Relaxed point defects in ScNiSb (F-43m)

Each is one defect in a periodic cell, named by the atoms that it adds and removes. Nearby atoms may have rearranged, and its site needn't be the most stable one. Unless it was free, the lattice is the bulk crystal's, which may come from another functional.

One Ni vacancy (Ni19Sb20Sc20), relaxed in r2SCAN:
59
Lattice="-3.0386 6.0771 9.1157 9.1157 6.0771 3.0386 3.0386 6.0771 -9.1157" pbc="T T T"
Sc 3.103 6.14 -9.053
Sb 3.014 6.051 -6.05
Sb 6.103 9.142 -6.052
Ni 10.636 10.636 -4.567
Sb 3.036 9.112 -3.056
Sc 3.037 6.072 -3.029
Sc 6.076 9.117 -3.03
Sb 9.116 9.111 -3.041
Sc 9.108 12.153 -3.038
Ni 1.529 4.558 -1.518
Ni 4.556 7.593 -1.522
Ni 1.51 10.632 -1.522
Ni 7.596 10.635 -1.518
Ni 10.634 13.684 -1.52
Sb 3.037 6.059 0.004
Sc 6.078 6.075 -0.003
Sb 0.003 9.133 0.003
Sc 3.04 9.103 -0.007
Sb 6.076 9.111 0.004
Sc 9.116 9.117 -0.007
Sb 3.063 12.128 -0.025
Sc 6.085 12.153 0.002
Sb 9.119 12.159 0.001
Sc 9.111 15.195 0
Sc 2.976 2.975 0.065
Ni 4.561 4.561 1.511
Ni 1.519 7.596 1.52
Ni 7.598 7.586 1.519
Ni 4.557 10.635 1.53
Ni 7.592 13.677 1.522
Sc 0.063 2.975 2.975
Sb 0.002 6.059 3.036
Sc 3.046 6.09 3.041
Sb 6.096 6.081 3.036
Sc -0.002 9.103 3.047
Sb 3.035 9.134 3.038
Sc 6.068 9.121 3.038
Sb 9.09 9.142 3.015
Sc 2.974 12.218 2.977
Sb 6.058 12.158 3.042
Sc 9.108 12.167 3.038
Sc 6.086 15.198 3.041
Ni 1.509 4.558 4.558
Ni -1.517 7.593 4.563
Ni 4.562 7.6 4.557
Ni 1.528 10.632 4.563
Ni 7.592 10.638 4.568
Ni 4.556 13.664 4.559
Sc 0.001 6.072 6.069
Sb 3.035 6.082 6.077
Sb 0.003 9.112 6.097
Sc 3.043 9.118 6.079
Sb 6.094 9.115 6.078
Sb 3.039 12.155 6.061
Sc 6.076 12.152 6.082
Ni 1.52 7.607 7.599
Ni 4.558 10.635 7.597
Sb 3.021 9.115 9.117
Sb 6.077 12.155 9.133
